Relaxed surfaces of Si2GaAs2Al (Pmn21)

Miller indices refer to the conventional cell with roughly a = 3.9 Å, b = 23.7 Å, c = 5.6 Å. A slab's termination, or an adsorbate's site, needn't be the most stable one. Unless it was free, the lattice is the bulk crystal's, which may come from another functional.

A (010) slab (4 Al, 8 As, 4 Ga and 8 Si atoms), relaxed in r2SCAN+rVV10 with the first 12 atoms held:
24
Lattice="3.9417 0 0 0 5.5734 0 0 0 35.6806" pbc="T T F"
As 0 1.314 13.036
Al 1.971 2.73 13.051
As 1.971 4.106 15.074
Al 0 5.519 15.06
As 0 1.314 17.079
Ga 1.971 2.73 17.093
As 1.971 4.154 19.092
Ga 0 0.042 19.167
Si 0 1.5 21.075
Si 1.971 2.841 21.079
Si 1.971 4.308 22.935
Si 0 0.095 22.973
As 1.971 3.922 6.731
Ga 0 5.1 7.431
Al 1.971 2.749 8.9
As 0 1.328 9.024
As 1.971 4.073 10.996
Al 0 5.5 11.038
Si 1.971 2.877 24.828
Si 0 1.509 24.876
Si 1.971 4.32 26.725
Si 0 0.082 26.769
Ga 1.971 2.481 28.247
As 0 1.192 28.891

A (010) slab (4 Al, 8 As, 4 Ga and 8 Si atoms), relaxed in r2SCAN+rVV10:
24
Lattice="3.9417 0 0 0 5.5734 0 0 0 35.6695" pbc="T T F"
As 0 1.195 6.728
Al 1.971 2.364 7.437
Al 0 0.02 8.889
As 1.971 4.171 9.036
As 0 1.342 10.978
Ga 1.971 2.77 11.059
As 1.971 4.203 13.04
Ga 0 0.093 13.082
Si 0 1.544 15.001
Si 1.971 2.884 15.023
Si 0 0.139 16.901
Si 1.971 4.352 16.875
Si 0 1.566 18.795
Si 1.971 2.926 18.768
Si 0 0.097 20.647
Si 1.971 4.33 20.669
As 0 1.416 22.629
Ga 1.971 2.88 22.588
Ga 0 5.557 24.61
As 1.971 4.129 24.692
As 0 1.385 26.633
Al 1.971 2.806 26.781
Al 0 5.151 28.233
As 1.971 3.982 28.941

A (100) slab (12 Al, 24 As, 12 Ga and 24 Si atoms), relaxed in r2SCAN+rVV10:
72
Lattice="5.5734 0 0 0 23.7392 0 0 0 23.7942" pbc="T T F"
As 4.187 6.837 6.617
As 4.177 10.888 6.614
As 4.184 14.94 6.649
As 4.191 18.98 6.793
Si 4.372 2.776 6.851
Si 4.389 22.746 6.966
Al 3.039 8.857 7.292
Al 3.039 12.901 7.319
Ga 3.119 4.776 7.35
Ga 3.034 16.924 7.415
Si 3.231 0.923 7.625
Si 3.154 20.892 7.616
Ga 5.379 6.845 8.765
Al 5.384 10.864 8.753
Al 5.384 14.876 8.793
Si 5.541 2.848 8.9
As 1.254 4.861 8.912
As 1.217 8.857 8.88
As 1.216 12.873 8.905
Ga 5.502 18.956 8.933
Si 1.385 0.97 9.011
As 1.207 16.875 8.971
Si 0.036 22.782 9.008
Si 1.37 20.855 9.075
As 4.015 6.884 10.818
As 4.034 10.879 10.834
Si 2.853 0.941 10.915
Si 4.211 2.881 10.863
Ga 2.74 4.795 10.889
Al 2.611 8.882 10.906
Al 2.613 12.876 10.937
As 4.035 14.876 10.864
As 4.067 18.86 10.935
Si 4.241 22.747 10.945
Ga 2.619 16.871 10.992
Si 2.789 20.865 10.992
Si 1.454 0.992 12.85
Si 0.002 2.874 12.802
Ga 5.406 6.868 12.802
As 1.28 4.879 12.859
As 1.249 8.864 12.93
Al 5.4 10.863 12.857
Al 5.397 14.857 12.888
Ga 5.526 18.944 12.906
Si 1.425 20.858 12.931
Si 0.067 22.798 12.879
As 1.247 12.86 12.96
As 1.228 16.855 12.976
Si 4.157 2.884 14.719
Si 2.822 0.957 14.787
As 3.994 6.864 14.823
Si 4.172 22.769 14.783
Ga 2.716 4.783 14.861
As 4.003 10.866 14.889
As 4.003 14.882 14.914
As 4.041 18.878 14.882
Si 2.755 20.891 14.894
Al 2.597 8.863 15.001
Al 2.597 12.875 15.042
Ga 2.592 16.894 15.029
Si 0.367 2.847 16.178
Si 0.444 22.817 16.169
Ga 0.248 6.815 16.379
Ga 0.332 18.963 16.444
Al 0.253 10.838 16.475
Al 0.252 14.882 16.502
Si 1.602 0.994 16.828
Si 1.585 20.963 16.943
As 1.404 4.759 17.002
As 1.397 8.8 17.145
As 1.391 12.851 17.18
As 1.4 16.902 17.177

A (162) slab (24 Al, 48 As, 24 Ga and 48 Si atoms), relaxed in r2SCAN+rVV10 with the first 48 atoms held:
144
Lattice="9.6545 0 0 0.0023 27.3851 0 0 0 24.0555" pbc="T T F"
Ga 0.026 9.192 10.946
As 7.228 9.285 10.936
As 3.979 11.618 10.915
Ga 6.405 11.597 10.924
As 0.764 13.922 10.932
Si 0.868 6.944 11.027
Si 3.251 6.962 10.988
Al 3.189 13.925 10.953
Al 9.624 16.235 10.967
As 7.197 16.257 10.958
As 3.979 18.566 10.974
Al 6.406 18.57 10.997
As 0.764 20.897 11.007
Al 3.189 20.878 11.014
As 7.198 23.205 11.017
Ga 9.624 23.208 11.039
Si 3.251 0.368 11.133
Si 7.316 2.514 11.124
Si 0.056 2.56 11.119
Si 6.492 4.736 11.059
Si 4.098 4.756 11.101
As 4.011 25.495 11.071
Si 0.867 0.342 11.168
Ga 6.464 25.533 11.157
Ga 6.462 8.058 12.919
As 4.009 8.15 12.908
As 0.76 10.484 12.888
Ga 3.187 10.462 12.896
As 7.2 12.787 12.905
Al 9.625 12.791 12.925
As 3.979 15.123 12.931
Al 6.406 15.101 12.939
As 0.761 17.432 12.946
Si 3.274 3.602 13.031
Si 0.033 5.827 12.961
Si 7.304 5.81 13
Al 3.188 17.435 12.97
Al 9.625 19.744 12.986
As 7.2 19.763 12.979
As 3.979 22.071 12.989
Ga 6.406 22.074 13.012
As 0.792 24.361 13.044
Si 4.097 1.38 13.096
Si 6.492 1.426 13.092
Si 0.879 3.621 13.073
Ga 3.245 24.398 13.129
Si 0.035 26.618 13.106
Si 7.306 26.593 13.14
As 3.929 11.416 6.719
As 0.704 13.799 6.695
As 7.131 16.131 6.719
As 3.906 18.465 6.746
As 0.677 20.765 6.758
As 7.095 23.086 6.786
As 3.826 25.357 6.8
As 0.614 0.277 6.9
Si 3.317 7.124 6.924
Si 7.199 8.978 6.878
Si 6.512 5.002 6.989
Ga 6.238 11.15 7.406
Ga 3.006 13.546 7.39
Al 9.431 15.923 7.388
Al 6.203 18.238 7.416
Al 2.973 20.572 7.438
Al 9.398 22.866 7.45
Ga 6.13 25.179 7.467
Ga 2.966 0.095 7.562
Si 9.529 2.337 7.681
Si 7.322 2.94 7.74
Si 4.286 5.164 7.712
Si 9.359 9.011 7.704
Si 1.145 7.18 7.775
Ga 9.634 12.843 8.849
Ga 3.343 10.361 8.879
As 7.205 12.787 8.922
Al 6.444 15.122 8.861
Al 3.225 17.433 8.877
Al 0.006 19.769 8.911
Al 6.443 22.078 8.939
Si 4.081 8.037 9.018
Si 6.515 8.088 8.982
As 0.856 10.547 8.983
As 4.006 15.104 8.955
As 0.787 17.439 8.978
As 7.222 19.753 8.998
As 4.005 22.071 9.03
As 0.767 24.365 9.031
Ga 3.201 24.383 8.99
Si 7.269 5.817 9.103
As 7.238 26.612 9.079
Ga 0.043 26.701 9.147
Si 4.045 1.446 9.197
Si 6.39 1.418 9.208
Si 0.958 3.645 9.214
Si 3.298 3.657 9.184
Si 9.642 5.762 9.176
Si 4.152 4.776 14.913
As 0.801 7.042 14.874
As 7.207 9.358 14.873
Ga 9.645 9.358 14.949
As 3.988 11.648 14.901
As 0.766 13.97 14.934
As 7.197 16.297 14.948
Si 0.941 0.352 14.992
Si 0.109 2.551 15.035
Si 7.396 2.593 14.978
Si 6.515 4.761 14.956
Ga 3.26 6.996 14.976
Al 6.427 11.676 14.986
Al 3.209 13.979 14.999
Al 9.639 16.302 15.023
As 3.979 18.618 14.988
Al 6.42 18.631 15.042
As 0.746 20.938 14.981
Ga 3.176 20.94 15.022
As 7.23 23.264 15.001
Si 3.3 0.34 15.066
Si 4.14 25.532 15.069
Si 6.497 25.537 15.101
Ga 0.031 23.286 15.161
Si 6.321 1.09 16.343
Si 3.13 3.281 16.341
Ga 6.19 7.85 16.449
Ga 9.522 5.446 16.47
Al 2.959 10.136 16.474
Al 9.385 12.433 16.486
Al 6.163 14.768 16.504
Al 2.926 17.083 16.528
Ga 9.368 19.426 16.546
Ga 6.138 21.775 16.548
Si 2.984 24.14 16.484
Si 9.561 26.295 16.451
Si 4.108 1.307 17.07
Si 0.916 3.38 17.106
As 7.146 5.697 17.059
As 3.895 8.023 17.146
As 0.651 10.302 17.136
Si 7.322 26.502 17.083
As 7.087 12.646 17.155
As 3.861 14.958 17.168
As 0.623 17.291 17.198
As 7.058 19.643 17.208
As 3.811 22.05 17.165
Si 0.8 24.302 17.245
